Relaxed structures: Fm-3m Ir2P(110) on P4mm PbTiO3(100)

3 cells of Ir2P(110) on 4 of PbTiO3(100), with [1-10] along [010]; the film is strained by −0.4% and −0.4% in the plane and +0.5% along its normal. The learned potential PET-MAD placed the film on the substrate, for up to three pairs of terminations. DFT then relaxed up to 6 Å on each side of the interface, with the rest of the substrate held and the rest of the film rigid, and the same atoms of each slab alone.

The interface (36 Ir, 60 O, 18 P, 20 Pb and 20 Ti atoms), relaxed in r2SCAN+rVV10:
154
Lattice="3.8953 0 0 0 16.5318 0 0 0 43.2" pbc="T T F"
O 1.945 2.581 6.761
Pb 0.01 3.959 6.773
O 1.945 6.714 6.761
Pb 0.01 8.092 6.773
O 1.945 10.847 6.761
Pb 0.01 12.225 6.773
O 1.945 14.98 6.761
Pb 0.01 16.358 6.773
O 1.941 0.439 8.622
Ti 1.952 2.214 8.609
O 3.893 2.579 8.641
O 1.941 4.572 8.622
Ti 1.952 6.347 8.609
O 3.893 6.712 8.641
O 1.941 8.704 8.622
Ti 1.952 10.479 8.609
O 3.893 10.844 8.641
O 1.941 12.838 8.622
Ti 1.952 14.613 8.609
O 3.893 14.977 8.641
O 1.944 2.558 10.613
Pb 0.008 4.118 10.637
O 1.944 6.691 10.613
Pb 0.008 8.251 10.637
O 1.944 10.824 10.613
Pb 0.008 12.384 10.637
O 1.944 14.957 10.613
Pb 0.008 16.517 10.637
O 1.948 0.443 12.547
Ti 1.948 2.231 12.547
O 0 2.542 12.547
O 1.948 4.576 12.547
Ti 1.948 6.364 12.547
O 0 6.676 12.547
O 1.948 8.709 12.547
Ti 1.948 10.496 12.547
O 0 10.808 12.547
O 1.948 12.842 12.547
Ti 1.948 14.629 12.547
O 0 14.941 12.547
Pb 0 0.016 14.495
O 1.948 2.542 14.495
Pb 0 4.149 14.495
O 1.948 6.676 14.495
Pb 0 8.282 14.495
O 1.948 10.808 14.495
Pb 0 12.415 14.495
O 1.948 14.941 14.495
O 1.948 0.443 16.442
Ti 1.948 2.231 16.442
O 0 2.542 16.442
O 1.948 4.576 16.442
Ti 1.948 6.364 16.442
O 0 6.676 16.442
O 1.948 8.709 16.442
Ti 1.948 10.496 16.442
O 0 10.808 16.442
O 1.948 12.842 16.442
Ti 1.948 14.629 16.442
O 0 14.941 16.442
Pb 0 0.016 18.39
O 1.948 2.542 18.39
Pb 0 4.149 18.39
O 1.948 6.676 18.39
Pb 0 8.282 18.39
O 1.948 10.808 18.39
Pb 0 12.415 18.39
O 1.948 14.941 18.39
O 1.95 0.41 20.347
Ti 1.939 2.175 20.316
O 0 2.542 20.302
O 1.948 4.626 20.346
Ti 1.939 6.398 20.323
O 0.002 6.704 20.347
O 1.948 8.699 20.294
Ti 1.939 10.456 20.29
O 0.001 10.821 20.306
O 1.95 12.887 20.383
Ti 1.929 14.69 20.373
O 0.004 14.942 20.375
O 1.961 2.563 22.218
Pb 3.849 4.168 22.222
O 1.967 10.776 22.212
Pb 3.847 12.424 22.165
O 1.966 6.744 22.303
Pb 3.867 8.252 22.408
O 1.968 14.906 22.383
Pb 3.842 16.502 22.598
O 0.014 10.691 24.011
Ti 1.831 2.431 24.128
O 0.009 2.566 24.055
O 0.021 6.578 24.118
Ti 1.829 10.555 24.086
Ti 1.893 6.334 24.205
O 0.014 14.711 24.206
O 1.969 4.502 24.307
Ti 1.869 14.401 24.298
O 1.975 0.601 24.406
O 1.962 12.579 24.416
O 1.972 8.726 24.492
Ir 2.05 1.053 26.52
Ir 2.033 9.232 26.542
Ir 2.019 12.138 26.548
Ir 2.032 3.814 26.565
P 0.062 10.716 26.743
P 0.085 5.243 26.798
Ir 2.041 14.887 26.84
P 0.104 16.184 26.786
Ir 2.033 6.553 26.854
P 2.036 2.449 28.52
Ir 0.086 1.074 28.596
Ir 0.086 3.82 28.61
Ir 0.082 9.338 28.62
Ir 0.08 12.086 28.626
Ir 0.087 6.609 28.733
P 2.033 8.007 28.693
P 2.036 13.418 28.669
Ir 0.093 14.814 28.722
Ir 2.035 1.081 30.572
Ir 2.034 3.83 30.574
P 0.087 5.191 30.629
Ir 2.035 6.596 30.638
Ir 2.032 9.356 30.604
P 0.085 10.724 30.616
Ir 2.031 12.091 30.605
Ir 2.038 14.851 30.628
P 0.089 16.25 30.62
Ir 0.087 1.077 32.576
P 2.035 2.458 32.56
Ir 0.087 3.835 32.576
Ir 0.087 6.588 32.576
P 2.035 7.968 32.56
Ir 0.087 9.345 32.576
Ir 0.087 12.098 32.576
P 2.035 13.479 32.56
Ir 0.087 14.856 32.576
Ir 2.037 1.082 34.52
Ir 2.036 3.832 34.517
Ir 2.037 6.593 34.52
Ir 2.036 9.342 34.517
Ir 2.037 12.103 34.52
Ir 2.036 14.853 34.517
P 0.089 5.214 34.552
P 0.089 10.724 34.552
P 0.089 16.235 34.552
Ir 0.089 1.055 36.448
Ir 0.089 3.86 36.447
Ir 0.089 6.565 36.448
Ir 0.089 9.371 36.447
Ir 0.089 12.076 36.448
Ir 0.089 14.881 36.447
P 2.037 2.46 36.466
P 2.037 7.97 36.466
P 2.037 13.481 36.466

The strained slab of Fm-3m Ir2P(110) alone (36 Ir and 18 P atoms), relaxed in r2SCAN+rVV10:
54
Lattice="3.8953 0 0 0 16.5318 0 0 0 23.04" pbc="T T F"
P 0.082 5.231 6.63
P 0.082 10.742 6.63
P 0.082 16.252 6.63
Ir 2.03 1.12 6.662
Ir 2.03 3.832 6.662
Ir 2.03 6.63 6.662
Ir 2.03 9.343 6.662
Ir 2.03 12.141 6.663
Ir 2.03 14.853 6.662
Ir 0.082 1.094 8.58
P 2.03 2.476 8.591
Ir 0.082 3.858 8.58
Ir 0.082 6.604 8.581
P 2.03 7.986 8.591
Ir 0.082 9.368 8.58
Ir 0.082 12.115 8.581
P 2.03 13.497 8.591
Ir 0.082 14.879 8.58
Ir 2.029 1.097 10.534
Ir 2.029 3.855 10.534
P 0.082 5.231 10.547
Ir 2.029 6.608 10.534
Ir 2.029 9.365 10.534
P 0.082 10.742 10.547
Ir 2.029 12.118 10.534
Ir 2.029 14.876 10.534
P 0.082 16.252 10.547
Ir 0.081 1.096 12.503
P 2.029 2.476 12.487
Ir 0.081 3.853 12.502
Ir 0.081 6.606 12.503
P 2.029 7.987 12.487
Ir 0.081 9.364 12.502
Ir 0.081 12.117 12.503
P 2.029 13.497 12.487
Ir 0.081 14.874 12.502
Ir 2.03 1.101 14.447
Ir 2.03 3.85 14.443
Ir 2.03 6.611 14.447
Ir 2.03 9.361 14.443
Ir 2.03 12.122 14.447
Ir 2.03 14.871 14.443
P 0.083 5.232 14.479
P 0.083 10.743 14.479
P 0.083 16.253 14.479
Ir 0.082 1.073 16.375
P 2.03 2.478 16.392
Ir 0.083 3.879 16.373
Ir 0.082 6.584 16.375
P 2.03 7.989 16.392
Ir 0.083 9.389 16.373
Ir 0.082 12.094 16.375
P 2.03 13.499 16.392
Ir 0.083 14.9 16.373

The interface (36 Ir, 60 O, 18 P, 20 Pb and 20 Ti atoms), relaxed in r2SCAN+rVV10:
154
Lattice="3.8953 0 0 0 16.5318 0 0 0 43.2" pbc="T T F"
O 0.003 2.51 6.796
O 0.003 6.643 6.796
O 0.003 10.776 6.796
O 0.003 14.909 6.796
O 1.948 0.468 6.907
O 1.948 4.601 6.907
O 1.948 8.734 6.907
O 1.948 12.867 6.907
Ti 1.946 2.236 6.985
Ti 1.946 6.369 6.985
Ti 1.946 10.502 6.985
Ti 1.946 14.635 6.985
Pb 0 0.076 8.65
Pb 0 4.209 8.65
Pb 0 8.342 8.65
Pb 0 12.475 8.65
O 1.948 2.512 8.795
O 1.948 6.645 8.795
O 1.948 10.778 8.795
O 1.948 14.911 8.795
O 1.946 0.462 10.76
Ti 1.941 2.227 10.78
O 0.001 2.549 10.757
O 1.946 4.594 10.76
Ti 1.941 6.36 10.78
O 0.001 6.682 10.757
O 1.946 8.727 10.76
Ti 1.941 10.492 10.78
O 0.001 10.815 10.757
O 1.946 12.86 10.76
Ti 1.941 14.626 10.78
O 0.001 14.948 10.757
Pb 0 0.016 12.694
O 1.948 2.542 12.694
Pb 0 4.149 12.694
O 1.948 6.676 12.694
Pb 0 8.282 12.694
O 1.948 10.808 12.694
Pb 0 12.415 12.694
O 1.948 14.941 12.694
O 1.948 0.443 14.641
Ti 1.948 2.231 14.641
O 0 2.542 14.641
O 1.948 4.576 14.641
Ti 1.948 6.364 14.641
O 0 6.676 14.641
O 1.948 8.709 14.641
Ti 1.948 10.496 14.641
O 0 10.808 14.641
O 1.948 12.842 14.641
Ti 1.948 14.629 14.641
O 0 14.941 14.641
Pb 0 0.016 16.589
O 1.948 2.542 16.589
Pb 0 4.149 16.589
O 1.948 6.676 16.589
Pb 0 8.282 16.589
O 1.948 10.808 16.589
Pb 0 12.415 16.589
O 1.948 14.941 16.589
O 1.948 0.443 18.537
Ti 1.948 2.231 18.537
O 0 2.542 18.537
O 1.948 4.576 18.537
Ti 1.948 6.364 18.537
O 0 6.676 18.537
O 1.948 8.709 18.537
Ti 1.948 10.496 18.537
O 0 10.808 18.537
O 1.948 12.842 18.537
Ti 1.948 14.629 18.537
O 0 14.941 18.537
Pb 0.015 0.024 20.369
Pb 0.053 4.323 20.438
O 1.939 2.614 20.469
O 1.929 6.557 20.479
Pb 0.014 8.268 20.515
O 1.946 10.828 20.48
Pb 0.003 12.318 20.51
O 1.949 14.944 20.469
O 1.95 0.491 22.279
Ti 1.997 2.309 22.343
O 1.938 8.655 22.259
O 3.893 2.513 22.415
O 3.876 6.604 22.411
Ti 1.973 14.667 22.391
O 0.006 14.957 22.381
Ti 1.973 6.415 22.549
Ti 1.952 10.442 22.54
O 3.893 10.813 22.472
O 1.949 12.887 22.527
O 1.909 4.54 22.602
Pb 0.07 0.246 23.963
Pb 0.188 4.016 24.348
O 1.92 15.123 24.342
O 1.885 2.276 24.417
O 1.916 6.849 24.376
Pb 0.021 8.499 24.4
O 1.93 10.31 24.402
Pb 0.089 12.929 24.375
Ir 1.97 1.796 26.538
Ir 1.997 7.194 26.544
Ir 1.98 9.954 26.543
Ir 1.975 15.386 26.519
Ir 1.971 12.703 26.726
P 0.009 0.332 26.8
Ir 1.967 4.46 26.781
P 0.034 5.833 26.836
P 0.025 11.341 26.831
P 1.976 8.589 28.52
Ir 0.021 1.702 28.629
P 1.975 3.041 28.633
Ir 0.027 7.224 28.63
Ir 0.026 9.953 28.629
P 1.974 14.123 28.596
Ir 0.024 15.469 28.613
Ir 0.027 4.433 28.701
Ir 0.026 12.742 28.688
P 0.026 0.313 30.608
Ir 1.971 1.686 30.588
Ir 1.975 4.44 30.604
P 0.028 5.841 30.622
Ir 1.974 7.207 30.574
Ir 1.974 9.961 30.573
P 0.027 11.334 30.617
Ir 1.974 12.726 30.603
Ir 1.972 15.477 30.574
P 1.975 3.075 32.546
P 1.975 8.586 32.546
P 1.975 14.096 32.546
Ir 0.027 1.695 32.562
Ir 0.027 4.452 32.561
Ir 0.027 7.205 32.562
Ir 0.027 9.963 32.561
Ir 0.027 12.716 32.562
Ir 0.027 15.473 32.561
P 0.029 0.321 34.537
Ir 1.976 1.7 34.506
Ir 1.976 4.449 34.502
P 0.029 5.831 34.537
Ir 1.976 7.21 34.506
Ir 1.976 9.96 34.502
P 0.029 11.342 34.537
Ir 1.976 12.721 34.506
Ir 1.976 15.47 34.502
Ir 0.028 1.672 36.434
Ir 0.029 4.478 36.432
Ir 0.028 7.183 36.434
Ir 0.029 9.988 36.432
Ir 0.028 12.693 36.434
Ir 0.029 15.499 36.432
P 1.976 3.077 36.451
P 1.976 8.588 36.451
P 1.976 14.098 36.451
